Relaxed point defects in Se2O5 (P21/c)

Each is one defect in a periodic cell, named by the atoms that it adds and removes. Nearby atoms may have rearranged, and its site needn't be the most stable one. Unless it was free, the lattice is the bulk crystal's, which may come from another functional.

Ta in place of one Se atom (O80Se31Ta, charge -1), loosely relaxed in r2SCAN+rVV10:
112
Lattice="8.9885 -6.9557 -0.0303 8.9885 6.9557 -0.0303 -0.5154 0 13.5801" pbc="T T T"
O 9.888 1.021 0.332
O 9.946 -5.871 0.355
O 14.409 1.016 0.489
O 5.359 1.057 0.501
O 7.925 -4.279 1.335
O 7.974 2.692 1.465
Se 8.93 -5.501 1.633
Se 8.272 -1.75 1.638
Se 8.93 1.381 1.586
O 3.46 2.717 1.625
O 12.505 2.711 1.582
Se 13.451 1.411 1.731
O 9.886 4.994 1.724
Se 8.288 5.094 1.688
Se 4.414 1.423 1.763
O 5.355 -1.805 1.861
O 9.867 -1.796 1.869
O 14.309 -1.815 1.86
Se 3.757 -1.749 1.858
Se 12.709 -1.721 1.862
O 7.822 0.086 1.865
O 17.008 0.086 2.01
O 3.381 0.111 2.19
O 12.39 0.124 2.18
O 9.977 -5.21 2.926
O 9.932 1.434 2.963
O 5.503 1.541 3.101
O 14.526 1.524 3.077
O 7.774 4.826 3.458
O 3.271 -2.099 3.642
O 12.218 -2.053 3.663
O 7.735 -1.939 3.706
O 9.902 3.596 4.55
O 5.425 -3.323 4.724
O 0.798 -0.703 4.739
O 5.388 3.636 4.73
O 9.829 -3.252 4.81
O 3.386 1.75 4.85
O 7.865 1.736 4.803
Se 9.467 1.749 4.842
O 12.41 1.754 4.843
Se 8.863 4.938 4.816
O 7.877 -5.148 4.872
Se 9.475 -5.008 4.889
Se 4.987 1.794 4.911
Se 14.01 1.798 4.895
Se 4.314 -2.038 5.019
Se 13.278 -2.028 5.024
O 5.21 -0.699 5.045
Se 8.67 -1.895 5.076
O 9.725 -0.651 5.126
O 14.211 -0.712 5.068
O 7.89 4.755 6.091
O 3.333 -2.347 6.269
O 12.312 -2.339 6.284
O 7.791 -2.191 6.389
O 9.662 2.442 7.035
O 9.712 -4.611 7.329
O 5.033 2.43 7.32
O 14.16 2.425 7.28
O 7.648 0.83 8.052
Se 8.611 2.102 8.249
O 12.248 0.783 8.446
O 3.116 0.793 8.497
Se 13.199 2.085 8.536
O 7.549 3.453 8.523
O 7.765 -6.125 8.572
Se 8.705 -4.808 8.587
Se 4.051 2.106 8.56
Se 8.042 5.26 8.568
O 9.65 5.272 8.552
O 7.62 -3.483 8.727
Se 3.505 -1.72 8.668
Se 12.421 -1.697 8.664
O 5.103 -1.624 8.725
O 14.019 -1.679 8.752
O 9.687 -1.598 8.79
O 11.987 -3.531 8.896
O 12.133 3.386 8.912
Se 8.149 -1.698 9.239
O 9.568 2.081 9.64
O 14.266 2.03 9.893
O 5.097 2.082 9.94
O 9.659 -4.764 10
O 7.624 5.395 10.384
O 2.969 -1.407 10.457
O 11.883 -1.41 10.506
O 8.231 -2.486 10.908
O 8.414 0.004 11.024
Se 8.84 1.6 11.448
O 0.64 -0.141 11.545
O 5.074 -0.059 11.483
O 14.097 -0.125 11.456
O 7.393 2.336 11.543
O 12.119 1.799 11.616
O 2.983 1.736 11.701
Se 13.717 1.749 11.693
Se 4.604 1.763 11.728
Se 4.012 -1.384 11.829
Se 12.972 -1.363 11.845
O 9.711 4.159 11.806
Se 8.712 5.413 11.75
O 7.532 -5.152 11.867
Ta 9.253 -5.149 11.93
O 4.977 -2.672 11.908
O 13.83 -2.72 11.992
Se 9.137 -1.758 12.241
O 9.716 -3.395 12.686
O 7.657 5.66 12.969
O 3.039 -1.056 13.079
O 11.987 -0.964 13.076
O 7.765 -1.605 13.254

Ta in place of one Se atom (O80Se31Ta, charge +1), loosely relaxed in r2SCAN+rVV10:
112
Lattice="8.9885 -6.9557 -0.0303 8.9885 6.9557 -0.0303 -0.5154 0 13.5801" pbc="T T T"
O 10.017 -5.457 0.268
O 5.315 1.084 0.499
O 14.414 1.112 0.453
O 9.876 1.155 0.465
O 7.993 -4.094 1.491
Se 8.978 -5.361 1.591
O 12.511 2.767 1.622
O 12.467 -4.193 1.673
O 16.976 0.232 1.74
Se 8.922 1.497 1.728
Se 13.453 1.459 1.71
O 7.975 2.807 1.665
Se 12.762 -1.674 1.842
Se 4.394 1.436 1.788
O 9.905 5.157 1.816
Se 8.311 5.253 1.776
Se 3.757 -1.718 1.91
O 5.358 -1.726 1.931
Se 8.238 -1.651 1.899
O 9.84 -1.706 1.949
O 14.363 -1.74 1.864
O 7.836 0.197 2.049
O 3.32 0.137 2.139
O 12.375 0.163 2.078
O 10.041 -5.366 2.902
O 5.482 1.464 3.124
O 9.989 1.505 3.08
O 14.527 1.495 3.06
O 7.798 5.118 3.605
O 3.253 -1.997 3.712
O 12.257 -1.965 3.655
O 7.748 -1.928 3.717
O 9.861 3.662 4.627
O 5.394 -3.334 4.679
O 9.882 -3.318 4.654
O 5.389 3.62 4.686
O 7.933 -5.241 4.792
Se 9.526 -5.153 4.838
O 7.885 1.738 4.847
O 12.402 1.708 4.823
O 3.387 1.734 4.905
Se 4.989 1.786 4.934
Se 9.483 1.821 4.887
Se 14.002 1.772 4.873
Se 13.314 -2.02 5.013
Se 8.816 4.985 4.996
Se 4.312 -2.049 5.072
Se 8.819 -2.01 5.059
O 14.27 -0.724 5.117
O 0.795 -0.683 5.167
O 5.235 -0.733 5.2
O 9.764 -0.716 5.207
O 7.814 4.621 6.216
O 3.327 -2.429 6.304
O 7.831 -2.404 6.29
O 12.331 -2.368 6.255
O 9.712 -4.59 7.173
O 14.176 2.42 7.247
O 9.615 2.342 7.277
O 5.118 2.36 7.373
O 7.812 -6.282 8.287
Se 8.741 -4.969 8.42
O 7.658 0.678 8.386
O 12.267 0.739 8.361
O 3.099 0.758 8.435
Se 8.618 1.97 8.497
Se 13.205 2.046 8.487
Se 4.037 2.065 8.539
Se 7.985 -1.86 8.572
Se 3.46 -1.791 8.638
O 9.58 -1.745 8.609
Se 12.479 -1.722 8.597
Se 8.002 5.15 8.609
O 9.602 5.191 8.613
O 7.623 -3.691 8.745
O 5.056 -1.678 8.722
O 14.078 -1.737 8.664
O 11.98 -3.556 8.806
O 7.607 3.294 8.925
O 12.109 3.326 8.874
O 9.7 -4.987 9.816
O 9.691 1.811 9.862
O 14.255 1.984 9.852
O 4.974 2.058 10.006
O 11.966 -1.423 10.417
O 7.548 5.509 10.414
O 7.527 -1.743 10.482
O 2.879 -1.499 10.451
O 9.639 -0.391 11.545
O 14.125 -0.134 11.457
O 4.875 -0.045 11.489
O 0.61 -0.147 11.623
O 7.603 1.648 11.622
Se 9.199 1.614 11.649
O 12.118 1.755 11.598
O 7.636 -5.074 11.745
Se 13.719 1.711 11.664
O 9.548 4.113 11.743
Ta 9.353 -5.118 11.787
Se 8.575 -1.664 11.811
Se 3.894 -1.448 11.831
Se 13.003 -1.405 11.792
Se 4.436 1.738 11.761
O 2.797 1.79 11.759
Se 8.615 5.439 11.769
O 9.566 -3.031 11.9
O 13.887 -2.752 11.898
O 4.931 -2.676 11.908
O 12.029 -1.049 13.037
O 7.616 5.648 13.033
O 7.608 -1.483 13.089
O 2.924 -1.152 13.093

Ta in place of one Se atom (O80Se31Ta, charge +3), loosely relaxed in r2SCAN+rVV10:
112
Lattice="8.9885 -6.9557 -0.0303 8.9885 6.9557 -0.0303 -0.5154 0 13.5801" pbc="T T T"
O 10.102 -5.882 0.152
O 14.58 1.214 0.438
O 9.92 1.769 0.418
O 8.833 -5.701 0.522
O 4.987 1.396 0.459
Ta 9.785 -4.048 1.305
O 7.786 -3.53 1.348
O 11.858 -4.082 1.388
O 12.68 2.971 1.468
Se 7.939 -1.861 1.696
Se 4.02 1.635 1.725
Se 13.63 1.661 1.671
Se 8.971 1.796 1.735
O 7.9 3.19 1.651
O 9.687 -2.107 1.843
Se 3.688 -1.71 1.901
O 14.398 -1.604 1.933
O 5.279 -1.531 1.946
Se 12.812 -1.42 1.859
Se 8.299 4.979 1.911
O 12.465 0.403 2.017
O 7.968 0.567 2.034
O 9.897 5.081 2.003
O 3.091 0.317 2.192
O 9.681 -4.835 2.977
O 14.627 1.719 3.039
O 10.039 2.04 3.032
O 4.996 2.178 2.965
O 3.212 -1.983 3.661
O 12.26 -1.764 3.698
O 7.774 4.936 3.719
O 7.73 -2.063 3.869
O 5.395 -3.161 4.748
Se 9.453 -5.006 4.82
O 12.419 1.868 4.787
O 7.855 -5.027 4.934
O 7.917 1.939 4.856
Se 9.514 1.94 4.927
Se 14.011 1.946 4.919
O 5.328 3.839 4.927
Se 4.284 -1.88 5.04
O 5.14 -0.519 5.007
Se 4.829 2.07 5.011
O 9.962 3.773 4.969
O 9.901 -3.18 5.098
Se 8.757 -1.897 5.135
Se 13.262 -1.744 5.091
O 14.291 -0.502 5.116
O 3.235 2.041 5.12
Se 8.791 5.016 5.116
O 0.643 -0.572 5.222
O 9.627 -0.557 5.282
O 3.313 -2.21 6.29
O 12.259 -1.998 6.338
O 7.731 4.655 6.304
O 7.697 -2.169 6.472
O 9.742 -5.011 7.23
O 14.139 2.36 7.215
O 9.726 2.092 7.292
O 5.186 2.346 7.266
O 7.676 0.401 8.136
Se 8.028 -1.979 8.339
O 3.243 0.642 8.325
O 12.266 0.622 8.321
Se 8.609 -5.22 8.363
O 9.617 -1.909 8.438
O 16.671 0.428 8.416
Se 8.691 1.628 8.451
Se 4.143 1.967 8.472
Se 13.166 1.952 8.457
Se 7.947 4.801 8.541
O 7.615 -3.87 8.586
O 9.534 4.973 8.573
Se 3.515 -1.871 8.663
O 5.114 -1.827 8.71
Se 12.492 -1.81 8.678
O 14.09 -1.801 8.718
O 12.062 -3.689 8.773
O 12.077 3.229 8.83
O 7.696 2.939 8.945
O 9.74 -5.167 9.802
O 9.683 1.275 9.829
O 14.24 1.897 9.806
O 5.167 1.899 9.868
O 7.451 5.121 10.426
O 3.003 -1.612 10.476
O 12.007 -1.588 10.541
O 7.754 -2.346 10.891
O 0.687 -0.503 11.205
Se 9.283 -5.75 11.419
O 5.047 -0.197 11.532
O 14.193 -0.232 11.477
O 2.964 1.673 11.538
O 7.681 -5.589 11.558
O 7.634 1.372 11.65
Se 4.575 1.622 11.639
O 12.163 1.635 11.616
Se 13.764 1.617 11.628
O 9.613 3.826 11.594
Se 9.227 1.317 11.674
Se 8.588 5.07 11.67
Se 3.989 -1.535 11.878
Se 13.106 -1.519 11.859
O 9.635 -0.666 11.993
O 5.019 4.104 12.006
O 4.962 -2.807 12.059
Se 8.511 -1.898 12.231
O 9.339 -3.208 12.92
O 7.847 5.477 13.039
O 2.964 -1.158 13.08
O 12.167 -1.122 13.13
O 7.435 -1.302 13.411

Ta in place of one Se atom (O80Se31Ta, atomic moments summing to 0.8 μB), loosely relaxed in r2SCAN+rVV10:
112
Lattice="8.9885 -6.9557 -0.0303 8.9885 6.9557 -0.0303 -0.5154 0 13.5801" pbc="T T T"
O 10.233 -5.013 0.158
O 9.868 1.049 0.46
O 5.327 1.117 0.511
O 14.387 1.144 0.458
Se 8.968 -5.42 1.401
O 7.962 -4.138 1.474
O 7.963 2.72 1.605
Se 8.878 1.403 1.703
Se 13.425 1.484 1.715
O 12.488 2.796 1.651
O 12.551 -4.137 1.774
Se 4.425 1.458 1.813
Se 8.23 -1.803 1.859
O 9.831 -1.833 1.911
Se 3.689 -1.669 1.93
O 5.291 -1.708 1.942
Se 12.729 -1.653 1.869
O 14.329 -1.703 1.887
Se 8.184 5.36 1.866
O 9.804 5.364 1.885
O 7.836 0.091 2.036
O 16.756 0.101 2.131
O 3.297 0.188 2.116
O 12.337 0.19 2.056
O 10.017 -5.297 2.799
O 9.951 1.46 3.071
O 14.491 1.494 3.071
O 5.508 1.393 3.156
O 7.738 -2.011 3.678
O 12.244 -1.889 3.688
O 7.689 4.956 3.737
O 3.219 -1.92 3.751
O 7.923 -5.211 4.645
Se 9.523 -5.202 4.615
O 9.93 -3.328 4.587
O 5.356 3.611 4.645
O 5.354 -3.323 4.652
O 9.849 3.624 4.665
O 3.409 1.683 4.928
O 7.863 1.715 4.853
O 12.403 1.684 4.867
Se 9.465 1.789 4.864
Se 14.002 1.777 4.878
Se 8.835 -2.078 5.008
Se 13.316 -2.023 5.031
Se 5.009 1.765 4.953
Se 4.296 -2.037 5.092
Se 8.755 4.915 5.056
O 9.725 -0.747 5.182
O 14.278 -0.738 5.18
O 9.695 6.224 5.183
O 5.245 -0.742 5.25
O 7.849 -2.489 6.24
O 3.319 -2.431 6.325
O 12.334 -2.397 6.267
O 7.832 4.52 6.339
O 9.766 -4.623 7.11
O 9.632 2.31 7.327
O 14.187 2.446 7.254
O 5.144 2.379 7.363
O 7.835 -6.283 8.199
Se 8.807 -5 8.351
O 7.637 0.713 8.429
O 12.293 0.746 8.356
O 3.15 0.753 8.429
Se 8.01 -1.894 8.481
O 9.606 -1.743 8.536
Se 8.624 1.983 8.548
Se 4.079 2.065 8.538
Se 13.226 2.056 8.496
Se 12.489 -1.723 8.594
Se 8.038 5.17 8.637
O 9.637 5.219 8.643
O 7.688 -3.695 8.698
Se 3.461 -1.787 8.65
O 5.057 -1.665 8.72
O 14.088 -1.73 8.656
O 12.022 -3.566 8.84
O 12.126 3.329 8.903
O 7.64 3.326 8.998
O 9.73 -5.054 9.758
O 9.681 1.822 9.923
O 14.28 1.983 9.857
O 5.045 2.025 9.984
O 7.524 -1.69 10.395
O 11.97 -1.391 10.4
O 7.567 5.609 10.441
O 2.888 -1.479 10.465
O 9.624 -0.341 11.532
O 4.92 -0.066 11.512
O 14.129 -0.131 11.471
O 12.138 1.755 11.597
O 9.617 -2.965 11.656
Se 8.578 -1.651 11.713
O 0.65 -0.104 11.717
O 7.573 1.619 11.677
Se 9.17 1.614 11.711
Se 4.497 1.735 11.737
Se 13.738 1.713 11.672
O 2.864 1.792 11.696
O 7.681 -5.082 11.802
Ta 9.406 -5.063 11.769
O 13.896 -2.751 11.842
Se 3.911 -1.45 11.84
Se 13.005 -1.405 11.778
Se 8.578 5.533 11.834
O 4.929 -2.696 11.902
O 9.462 4.173 11.856
O 7.634 -1.567 13.017
O 12.03 -1.08 13.028
O 2.948 -1.152 13.105
O 7.553 5.828 13.062

Ta in place of one Se atom (O80Se31Ta, charge +2, atomic moments summing to 0.9 μB), loosely relaxed in r2SCAN+rVV10:
112
Lattice="8.9885 -6.9557 -0.0303 8.9885 6.9557 -0.0303 -0.5154 0 13.5801" pbc="T T T"
O 9.982 -4.564 0.231
O 14.636 1.47 0.514
O 10.053 2.312 0.495
O 4.807 2.208 0.553
O 8.057 0.659 1.511
O 3.143 0.252 1.645
Se 8.326 4.998 1.623
O 9.722 -2.09 1.713
Se 7.989 -1.832 1.73
Se 9.038 1.922 1.69
O 9.915 5.106 1.725
O 7.773 -3.549 1.82
Se 3.786 -1.715 1.845
Se 12.825 -1.458 1.806
O 12.443 0.365 1.773
Se 13.65 1.63 1.782
Se 4 1.683 1.839
O 14.421 -1.592 1.85
O 5.374 -1.535 1.881
O 12.711 2.954 1.926
Ta 9.706 -4.113 1.995
O 7.927 3.256 2.031
O 8.658 -5.876 2.313
O 11.817 -4.142 2.288
O 9.872 -6.031 2.847
O 5.113 1.465 3.099
O 10.017 1.798 3.095
O 14.585 1.342 3.174
O 7.768 -1.516 3.515
O 3.306 -1.731 3.648
O 12.301 -1.602 3.634
O 7.888 5.467 3.844
O 9.601 -3.483 4.018
O 5.331 -3.328 4.568
O 5.211 3.649 4.573
Se 8.904 -2.095 4.744
O 7.883 1.728 4.849
O 9.772 3.783 4.838
O 12.397 1.652 4.894
Se 9.472 1.878 4.932
Se 4.348 -1.993 5.037
Se 13.259 -1.935 5.033
O 9.913 -0.866 4.989
Se 4.868 1.826 5.013
Se 13.985 1.775 5.004
O 3.279 1.689 5.136
O 7.782 -5.773 5.213
Se 8.607 4.985 5.231
O 5.323 -0.727 5.25
O 14.289 -0.73 5.334
Se 9.361 -5.811 5.449
O 9.685 6.225 5.794
O 8.02 -2.623 5.992
O 3.295 -2.388 6.201
O 12.202 -2.373 6.183
O 7.614 4.526 6.422
O 9.631 -5.138 7.127
O 14.095 2.487 7.232
O 9.592 2.375 7.28
O 5.18 2.467 7.26
O 16.47 0.482 8.186
O 3.184 0.766 8.158
O 12.112 0.788 8.154
O 7.72 0.587 8.291
Se 13.09 2.041 8.437
Se 8.55 -5.301 8.514
Se 8.067 -1.969 8.469
O 9.661 -1.891 8.473
Se 12.468 -1.713 8.54
O 5.059 -1.6 8.54
O 14.062 -1.611 8.531
Se 8.649 1.887 8.508
Se 4.148 2.027 8.451
O 7.658 -3.85 8.609
Se 3.465 -1.709 8.572
O 9.505 5.184 8.712
Se 7.918 5.036 8.819
O 12.15 -3.613 8.912
O 12.13 3.364 8.962
O 7.637 3.159 9.071
O 9.607 -5.474 9.724
O 5.197 1.707 9.795
O 9.741 1.652 9.84
O 14.161 1.717 9.755
O 7.587 -1.721 10.271
O 12.006 -1.283 10.329
O 3.021 -1.274 10.364
O 7.576 5.352 10.695
O 5.031 -2.861 11.376
O 9.644 -3.131 11.466
O 3.069 1.612 11.512
O 9.664 3.832 11.545
O 4.964 4.09 11.471
O 14.184 -0.23 11.641
Se 4.665 1.628 11.606
Se 13.759 1.641 11.609
Se 8.57 -1.807 11.693
Se 4.09 -1.59 11.689
Se 13.064 -1.539 11.673
O 5.147 -0.22 11.744
O 12.159 1.669 11.68
O 7.691 1.781 11.678
Se 9.287 1.798 11.653
O 9.537 -0.504 11.807
O 7.66 -5.03 11.9
Se 9.256 -4.957 12.013
Se 8.627 5.067 12.019
O 0.408 -0.562 12.53
O 7.517 -2.085 12.885
O 3.137 -1.627 12.997
O 12.106 -1.445 12.978
O 7.566 4.506 13.211

Sb in place of one Se atom (O80SbSe31, charge -1), loosely relaxed in r2SCAN+rVV10:
112
Lattice="8.9885 -6.9557 -0.0303 8.9885 6.9557 -0.0303 -0.5154 0 13.5801" pbc="T T T"
O 10.037 -5.599 0.244
O 14.371 1.102 0.444
O 9.931 1.029 0.477
O 5.458 1.058 0.491
O 7.733 -3.899 1.502
O 8.078 2.774 1.509
O 3.561 2.754 1.607
O 12.455 2.752 1.587
Sb 8.88 -5.392 1.719
Se 4.484 1.436 1.728
Se 8.905 1.39 1.701
Se 13.395 1.448 1.691
O 9.762 -2.142 1.8
Se 8.154 -2.049 1.775
Se 12.718 -1.708 1.826
Se 8.202 5.316 1.837
O 5.308 -1.788 1.902
O 14.318 -1.769 1.854
Se 3.71 -1.691 1.867
O 9.813 5.433 1.872
O 16.673 0.085 1.951
O 12.343 0.138 2.078
O 3.376 0.16 2.089
O 7.955 0.132 2.172
O 14.471 1.512 3.04
O 10.181 -5.362 3.127
O 5.532 1.481 3.096
O 10.028 1.593 3.055
O 7.704 -2.158 3.644
O 12.228 -2 3.635
O 3.216 -1.961 3.682
O 7.741 4.997 3.696
O 7.976 -5.226 4.507
O 5.347 -3.331 4.652
O 9.931 -3.3 4.711
O 5.392 3.629 4.655
O 9.892 3.665 4.674
Se 9.572 -5.17 4.817
O 12.394 1.694 4.84
O 7.88 1.786 4.773
Se 9.487 1.804 4.805
O 3.443 1.71 4.893
Se 5.044 1.784 4.906
Se 13.993 1.784 4.858
Se 8.765 -2.064 4.988
Se 4.283 -2.028 5.036
Se 13.295 -2.037 4.994
O 9.646 -0.713 5.028
Se 8.8 4.944 5.036
O 5.241 -0.733 5.141
O 14.228 -0.724 5.087
O 0.752 -0.702 5.203
O 7.799 -2.398 6.25
O 12.325 -2.387 6.242
O 3.316 -2.383 6.284
O 7.832 4.586 6.293
O 9.595 -4.607 7.189
O 14.119 2.407 7.236
O 5.177 2.419 7.288
O 9.662 2.383 7.309
O 16.65 0.716 8.255
O 3.275 0.724 8.4
O 12.234 0.73 8.398
Se 8.679 -4.985 8.478
O 7.734 0.751 8.479
Se 4.197 2.042 8.523
Se 13.167 2.042 8.493
Se 7.995 -1.869 8.599
O 9.6 -1.807 8.625
Se 12.456 -1.789 8.632
Se 8.689 2.049 8.557
Se 7.996 5.208 8.635
Se 3.478 -1.776 8.666
O 5.079 -1.718 8.705
O 14.057 -1.719 8.681
O 9.597 5.283 8.669
O 7.561 -3.646 8.767
O 12.087 -3.634 8.86
O 12.091 3.335 8.878
O 7.625 3.375 8.902
O 9.629 -5.043 9.827
O 14.236 1.995 9.848
O 5.25 1.998 9.889
O 9.718 2.009 9.934
O 11.944 -1.497 10.437
O 7.504 -1.609 10.458
O 2.971 -1.485 10.475
O 7.501 5.523 10.458
O 5.124 -0.151 11.444
O 9.571 -0.163 11.436
O 14.086 -0.14 11.405
O 0.627 -0.16 11.606
O 12.118 1.772 11.61
Se 4.753 1.697 11.698
O 7.605 1.741 11.714
Se 13.719 1.706 11.653
O 3.153 1.757 11.668
Se 8.531 -1.493 11.819
Se 4.041 -1.437 11.829
Se 13.012 -1.434 11.791
Se 9.206 1.663 11.759
Se 8.524 5.5 11.841
O 7.657 -5.172 11.925
O 4.964 -2.756 11.937
O 13.949 -2.742 11.902
O 9.447 4.18 11.944
Se 9.263 -5.273 11.958
O 9.535 -2.75 11.987
O 7.527 -1.165 13.047
O 12.048 -1.062 13.037
O 3.075 -1.07 13.075
O 7.507 5.837 13.065

Sb in place of one Se atom (O80SbSe31, charge +1), loosely relaxed in r2SCAN+rVV10:
112
Lattice="8.9885 -6.9557 -0.0303 8.9885 6.9557 -0.0303 -0.5154 0 13.5801" pbc="T T T"
O 10.122 -5.61 0.262
O 14.486 1.127 0.434
O 5.214 1.041 0.503
O 9.892 1.126 0.468
O 8.063 -4.095 1.341
Se 9.015 -5.375 1.522
O 12.544 2.776 1.561
O 12.445 -4.195 1.71
Se 8.923 1.466 1.72
Se 13.504 1.481 1.671
O 7.983 2.78 1.67
O 14.368 -1.744 1.807
Se 12.769 -1.643 1.797
O 16.989 0.245 1.771
Se 4.344 1.417 1.824
O 9.907 5.168 1.822
Se 8.313 5.275 1.757
Se 3.733 -1.739 1.948
Se 8.252 -1.673 1.877
O 9.852 -1.709 1.941
O 5.334 -1.722 1.954
O 7.821 0.163 2.009
O 12.423 0.187 2.06
O 3.291 0.123 2.222
O 10.042 -5.314 2.867
O 14.56 1.544 3.03
O 9.974 1.446 3.083
O 5.473 1.461 3.131
O 12.271 -1.943 3.619
O 7.771 5.104 3.566
O 3.246 -2.042 3.741
O 7.767 -1.948 3.719
O 9.835 3.641 4.578
O 5.417 -3.321 4.696
O 9.907 -3.316 4.696
O 5.395 3.633 4.676
O 7.925 -5.221 4.751
Se 9.518 -5.15 4.797
O 12.426 1.716 4.797
Se 14.026 1.776 4.849
O 7.874 1.707 4.854
O 3.396 1.754 4.933
Se 4.999 1.804 4.937
Se 9.472 1.803 4.885
Se 13.328 -1.989 4.974
O 14.302 -0.705 5.05
Se 8.801 4.973 4.954
Se 4.32 -2.056 5.092
Se 8.833 -2.004 5.058
O 0.784 -0.695 5.092
O 5.216 -0.722 5.214
O 9.782 -0.711 5.199
O 12.357 -2.312 6.231
O 7.816 4.614 6.186
O 3.337 -2.447 6.325
O 7.843 -2.381 6.297
O 9.698 -4.723 7.157
O 14.226 2.423 7.214
O 9.614 2.328 7.276
O 5.11 2.312 7.49
O 12.355 0.716 8.345
O 7.67 0.642 8.367
O 16.813 0.641 8.426
Se 8.761 -5.003 8.457
O 3.037 0.758 8.535
Se 8.63 1.932 8.501
Se 13.284 2.033 8.471
Se 8.013 -1.893 8.553
Se 3.459 -1.84 8.637
O 9.607 -1.766 8.565
O 14.085 -1.774 8.647
Se 12.49 -1.682 8.578
Se 3.935 2.093 8.572
Se 8.007 5.111 8.638
O 9.607 5.156 8.627
O 7.634 -3.707 8.669
O 11.887 -3.507 8.686
O 5.048 -1.675 8.74
O 12.149 3.284 8.849
O 7.621 3.249 8.956
O 9.788 -4.869 9.802
O 14.348 1.997 9.818
O 9.711 1.752 9.856
O 4.714 2.238 10.157
O 12 -1.412 10.419
O 7.546 5.475 10.424
O 7.589 -1.845 10.503
O 2.832 -1.63 10.469
O 14.182 -0.124 11.442
O 4.581 0.082 11.434
O 9.662 -0.433 11.523
O 0.704 -0.155 11.459
Se 9.207 1.512 11.647
O 7.612 1.554 11.617
O 12.25 1.838 11.604
Se 13.851 1.736 11.653
Sb 9.365 -5.136 11.783
O 7.552 -4.967 11.838
Se 8.621 -1.738 11.829
Se 13.013 -1.346 11.811
Se 4.159 1.79 11.828
O 9.522 4.127 11.791
Se 8.649 5.484 11.759
Se 3.796 -1.457 11.858
O 2.467 1.881 11.92
O 9.716 -3.019 11.987
O 13.837 -2.721 12.02
O 4.986 -2.53 11.962
O 12.034 -0.91 13.028
O 7.695 5.829 13.026
O 7.659 -1.493 13.103
O 2.824 -1.193 13.123

Sb in place of one Se atom (O80SbSe31, charge +3), loosely relaxed in r2SCAN+rVV10:
112
Lattice="8.9885 -6.9557 -0.0303 8.9885 6.9557 -0.0303 -0.5154 0 13.5801" pbc="T T T"
O 14.913 0.857 0.472
O 5.507 1.006 0.465
Sb 7.912 -5.749 0.642
O 10.086 1.574 0.56
O 9.827 -5.049 0.816
O 13.026 2.701 1.203
O 7.239 -3.972 1.255
O 9.616 -2.802 1.404
Se 7.857 -2.422 1.648
O 3.666 2.725 1.637
O 12.608 0.122 1.741
Se 4.565 1.377 1.724
Se 13.749 1.357 1.69
Se 12.932 -1.855 1.77
O 14.526 -1.904 1.841
Se 8.889 1.487 1.814
O 7.909 2.763 1.783
O 9.879 -4.177 1.905
Se 3.788 -1.694 1.893
O 8.257 0.006 1.875
O 5.397 -1.695 1.983
O 3.375 0.131 2.017
O 9.932 5.217 2.182
Se 8.335 5.356 2.162
O 17.095 0.215 2.256
O 5.568 1.339 3.112
O 14.633 1.377 3.095
O 10.075 1.657 3.102
O 7.807 -2.763 3.443
O 12.35 -1.978 3.536
O 3.275 -2.004 3.689
O 7.788 5.181 4.005
O 9.693 -0.919 4.376
O 5.396 3.556 4.633
O 5.358 -3.403 4.706
Se 8.791 -2.178 4.792
O 3.412 1.632 4.833
O 7.937 1.597 4.81
O 9.862 3.644 4.843
O 9.923 -3.514 4.93
Se 5.01 1.704 4.915
Se 9.53 1.717 4.867
O 12.39 1.661 4.889
Se 13.331 -2.089 4.977
Se 4.315 -2.052 5.064
Se 13.972 1.777 5.068
O 5.31 -0.789 5.157
O 14.257 -0.785 5.158
O 7.953 -5.338 5.311
Se 8.861 4.931 5.302
Se 9.5 -5.151 5.658
O 0.802 -0.765 5.689
O 12.264 -2.449 6.142
O 7.804 -2.17 6.058
O 3.313 -2.379 6.29
O 7.753 4.488 6.498
O 14.068 2.492 7.17
O 9.634 2.345 7.287
O 5.119 2.379 7.259
O 9.498 -4.428 7.499
O 12.092 0.776 8.078
O 7.599 0.756 8.21
O 16.491 0.79 8.166
O 3.108 0.766 8.322
Se 13.002 2.072 8.356
Se 7.968 5.042 8.444
Se 12.445 -1.766 8.498
O 14.042 -1.663 8.48
O 9.518 -1.235 8.461
Se 7.928 -1.114 8.522
Se 4.127 2.019 8.488
O 9.552 5.214 8.523
Se 8.271 -4.829 8.636
Se 3.413 -1.647 8.617
Se 8.765 1.971 8.591
O 5.008 -1.573 8.676
O 12.095 -3.615 8.882
O 12.037 3.369 8.865
O 7.657 3.29 8.962
O 7.466 -3.509 9.094
O 14.091 1.83 9.688
O 5.195 1.829 9.826
O 9.589 1.599 9.929
O 9.338 -5.312 10.013
O 11.992 -1.384 10.295
O 2.878 -1.385 10.418
O 7.545 -0.884 10.37
O 7.703 5.978 10.646
O 9.361 -2.765 11.25
O 14.14 -0.157 11.404
O 5.08 -0.193 11.482
Se 13.631 1.658 11.48
O 5.125 4.165 11.488
O 4.912 -2.825 11.614
Se 13.111 -1.534 11.603
O 12.034 1.623 11.561
Se 3.994 -1.505 11.744
Se 8.459 -1.484 11.704
Se 4.731 1.648 11.661
O 3.127 1.769 11.671
Se 9.404 -5.028 11.766
Se 8.565 5.831 12.007
O 9.605 -0.262 12.088
O 0.79 0.164 12.132
O 7.608 1.68 12.205
O 7.73 -5.083 12.267
Se 9.204 1.611 12.286
O 9.285 4.461 12.397
O 7.393 -1.687 12.903
O 12.206 -1.404 12.936
O 3.091 -1.281 13.064
O 16.574 -0.628 13.316
